Relaxed point defects in Bi4GeS7 (P-3m1)

Each is one defect in a periodic cell, named by the atoms that it adds and removes. Nearby atoms may have rearranged, and its site needn't be the most stable one. Unless it was free, the lattice is the bulk crystal's, which may come from another functional.

Na in place of one Ge atom (Bi28Ge6NaS49, charge -1), relaxed in r2SCAN+rVV10:
84
Lattice="7.9678 6.9003 0 9.9598 -3.4502 0 1.992 3.4502 -21.8747" pbc="T T T"
Ge 11.973 6.929 -21.872
Ge 15.969 6.888 -21.871
S 9.863 1.178 -20.379
S 4.066 4.635 -20.379
S 7.961 4.584 -20.352
S 11.955 4.583 -20.392
S 15.935 4.611 -20.386
S 9.962 7.958 -20.37
S 13.918 8.032 -20.384
Bi 3.987 2.301 -18.511
Bi 7.984 2.282 -18.505
Bi 11.945 2.294 -18.519
Bi 5.967 5.725 -18.514
Bi 13.942 5.741 -18.513
Bi 17.937 5.733 -18.519
Bi 9.957 5.76 -18.516
S 11.947 -0.013 -17.054
S 5.94 3.44 -17.035
S 9.972 3.395 -17.04
S 13.913 3.427 -17.05
S 15.941 6.85 -17.047
S 7.993 6.902 -17.042
S 11.964 6.898 -17.045
S 5.977 1.164 -14.268
S 9.957 1.16 -14.266
S 13.937 1.166 -14.267
S 7.968 4.613 -14.272
S 11.949 4.615 -14.269
S 15.933 4.61 -14.268
S 9.962 8.068 -14.264
Bi 3.984 2.306 -12.812
Bi 7.967 2.303 -12.813
Bi 11.948 2.305 -12.813
Bi 5.972 5.751 -12.816
Bi 9.959 5.754 -12.816
Bi 13.941 5.754 -12.816
Bi 17.925 5.754 -12.814
S 7.966 -0.001 -10.937
S 11.95 0.001 -10.941
S 9.959 3.449 -10.939
S 13.942 3.449 -10.941
S 5.976 3.451 -10.936
S 7.967 6.898 -10.935
S 11.952 6.9 -10.938
Bi 1.995 1.15 -9.063
Bi 5.976 1.148 -9.061
Bi 9.961 1.147 -9.062
Bi 13.943 1.144 -9.061
Bi 7.971 4.591 -9.061
Bi 11.95 4.594 -9.063
Bi 15.933 4.595 -9.062
S 9.955 -1.168 -7.614
S 3.986 2.288 -7.605
S 7.969 2.28 -7.606
S 11.952 2.286 -7.605
S 5.979 5.732 -7.613
S 9.96 5.742 -7.613
S 13.939 5.736 -7.61
S 13.982 3.462 -4.85
S 3.968 0.043 -4.833
S 7.947 -0.001 -4.837
S 11.92 -0.003 -4.845
S 5.999 3.471 -4.833
S 9.947 3.503 -4.847
S 7.971 6.914 -4.829
Bi 9.966 1.145 -3.37
Bi 1.982 1.167 -3.365
Bi 5.978 1.158 -3.366
Bi 13.953 1.174 -3.377
Bi 7.979 4.606 -3.367
Bi 11.938 4.622 -3.376
Bi 15.928 4.607 -3.371
S 5.994 -1.138 -1.51
S 9.953 -1.057 -1.509
S 3.974 2.3 -1.494
S 7.945 2.316 -1.495
S 11.945 2.304 -1.525
S 15.858 2.252 -1.504
S 10.043 5.718 -1.509
Na 9.959 -3.447 -0.002
Ge 3.957 0.025 0.002
Ge 7.97 -0.016 -0.01
Ge 11.943 0 -0.013
Ge 6.001 3.467 -0.017

Na in place of one Ge atom (Bi28Ge6NaS49, charge +1), relaxed in r2SCAN+rVV10:
84
Lattice="7.9678 6.9003 0 9.9598 -3.4502 0 1.992 3.4502 -21.8747" pbc="T T T"
Na 11.955 0.017 -21.867
Ge 9.966 3.394 -21.813
Ge 5.942 3.451 -21.811
S 9.984 7.906 -20.454
S 9.833 1.234 -20.43
S 11.884 4.523 -20.432
S 15.989 4.52 -20.411
S 4.085 4.693 -20.428
S 13.937 8.148 -20.426
S 7.965 4.573 -20.305
Bi 13.941 5.744 -18.607
Bi 3.991 2.319 -18.481
Bi 7.963 2.302 -18.476
Bi 11.924 2.314 -18.467
Bi 9.961 5.747 -18.5
Bi 17.952 5.71 -18.543
Bi 5.974 5.754 -18.499
S 13.882 3.527 -17.086
S 15.924 6.748 -17.127
S 12.043 6.9 -17.092
S 11.921 -0.041 -17.046
S 5.912 3.437 -17.026
S 9.969 3.415 -17.014
S 8.006 6.94 -17.048
S 5.986 1.162 -14.274
S 9.952 1.158 -14.273
S 13.933 1.183 -14.28
S 7.964 4.619 -14.274
S 11.949 4.628 -14.265
S 15.937 4.61 -14.267
S 9.968 8.065 -14.265
Bi 3.986 2.313 -12.817
Bi 7.965 2.305 -12.809
Bi 11.945 2.308 -12.812
Bi 5.969 5.757 -12.808
Bi 9.958 5.757 -12.806
Bi 13.949 5.76 -12.805
Bi 17.923 5.756 -12.806
S 7.971 -0.002 -10.933
S 11.961 0.005 -10.944
S 5.981 3.456 -10.934
S 9.959 3.455 -10.936
S 13.939 3.453 -10.939
S 7.958 6.903 -10.926
S 11.949 6.911 -10.938
Bi 9.959 1.148 -9.069
Bi 13.947 1.147 -9.064
Bi 1.993 1.159 -9.065
Bi 5.98 1.151 -9.067
Bi 7.973 4.593 -9.058
Bi 11.955 4.598 -9.062
Bi 15.932 4.602 -9.054
S 9.951 -1.154 -7.603
S 3.987 2.295 -7.604
S 7.975 2.278 -7.601
S 11.952 2.285 -7.598
S 5.986 5.729 -7.594
S 9.968 5.752 -7.604
S 13.93 5.75 -7.598
S 9.959 3.51 -4.853
S 7.88 0.016 -4.775
S 11.919 -0.017 -4.819
S 6.046 3.402 -4.781
S 14.004 3.496 -4.842
S 8.005 6.964 -4.821
S 3.986 0.171 -4.739
Bi 9.962 1.181 -3.369
Bi 13.947 1.176 -3.372
Bi 8 4.615 -3.399
Bi 11.952 4.625 -3.385
Bi 15.927 4.607 -3.387
Bi 1.968 1.211 -3.321
Bi 5.978 1.178 -3.261
S 11.953 2.339 -1.56
S 3.942 2.407 -1.46
S 5.999 -1.214 -1.443
S 9.925 -0.975 -1.41
S 15.85 2.214 -1.437
S 8.031 2.394 -1.44
S 10.091 5.702 -1.433
Ge 9.946 3.537 -0.053
Ge 11.929 -0.033 -0.001
Ge 5.988 3.523 -0.003
Ge 13.981 3.484 -0.044

Na in place of one Ge atom (Bi28Ge6NaS49, atomic moments summing to 0.7 μB), relaxed in r2SCAN+rVV10:
84
Lattice="7.9678 6.9003 0 9.9598 -3.4502 0 1.992 3.4502 -21.8747" pbc="T T T"
Ge 9.946 3.423 -21.871
Ge 5.939 3.481 -21.861
S 9.846 1.191 -20.406
S 11.945 4.557 -20.418
S 15.951 4.572 -20.41
S 4.066 4.666 -20.4
S 9.965 7.921 -20.421
S 13.922 8.055 -20.411
S 7.962 4.585 -20.344
Bi 13.941 5.74 -18.555
Bi 3.993 2.301 -18.518
Bi 7.981 2.28 -18.499
Bi 11.937 2.3 -18.503
Bi 5.966 5.734 -18.509
Bi 17.949 5.718 -18.539
Bi 9.956 5.751 -18.513
S 11.94 -0.034 -17.063
S 13.897 3.461 -17.065
S 15.948 6.803 -17.084
S 11.992 6.899 -17.07
S 5.919 3.43 -17.047
S 9.962 3.398 -17.037
S 8.004 6.912 -17.049
S 5.981 1.161 -14.276
S 9.955 1.156 -14.274
S 13.934 1.171 -14.277
S 7.964 4.614 -14.28
S 11.947 4.619 -14.276
S 15.934 4.606 -14.272
S 9.965 8.063 -14.269
Bi 3.984 2.307 -12.816
Bi 7.966 2.304 -12.814
Bi 11.945 2.306 -12.815
Bi 5.971 5.75 -12.814
Bi 9.958 5.751 -12.813
Bi 13.941 5.753 -12.815
Bi 17.925 5.754 -12.813
S 7.967 -0.003 -10.937
S 11.954 0.001 -10.944
S 5.979 3.449 -10.937
S 9.959 3.449 -10.939
S 13.939 3.449 -10.941
S 7.962 6.899 -10.933
S 11.95 6.901 -10.94
Bi 5.976 1.148 -9.064
Bi 9.961 1.147 -9.065
Bi 13.945 1.143 -9.064
Bi 1.995 1.152 -9.065
Bi 7.972 4.589 -9.062
Bi 11.95 4.594 -9.063
Bi 15.932 4.595 -9.06
S 9.953 -1.164 -7.609
S 3.985 2.291 -7.602
S 7.971 2.276 -7.601
S 11.954 2.284 -7.597
S 5.982 5.727 -7.604
S 9.961 5.746 -7.605
S 13.934 5.74 -7.602
S 7.92 -0.002 -4.813
S 11.914 -0.013 -4.833
S 3.963 0.094 -4.797
S 6.017 3.437 -4.819
S 9.957 3.502 -4.848
S 13.999 3.471 -4.836
S 7.98 6.933 -4.818
Bi 9.964 1.152 -3.373
Bi 13.956 1.166 -3.378
Bi 7.985 4.602 -3.381
Bi 11.939 4.624 -3.382
Bi 15.926 4.603 -3.364
Bi 1.969 1.182 -3.341
Bi 5.978 1.16 -3.326
S 5.995 -1.158 -1.478
S 9.946 -1.017 -1.46
S 15.858 2.226 -1.481
S 3.961 2.333 -1.472
S 7.963 2.34 -1.467
S 11.945 2.306 -1.537
S 10.063 5.704 -1.481
Na 9.959 -3.449 -0.003
Ge 11.932 -0.004 -0.009
Ge 13.989 3.432 -0.011
Ge 6.008 3.468 -0.01
Ge 9.992 3.492 -0.016
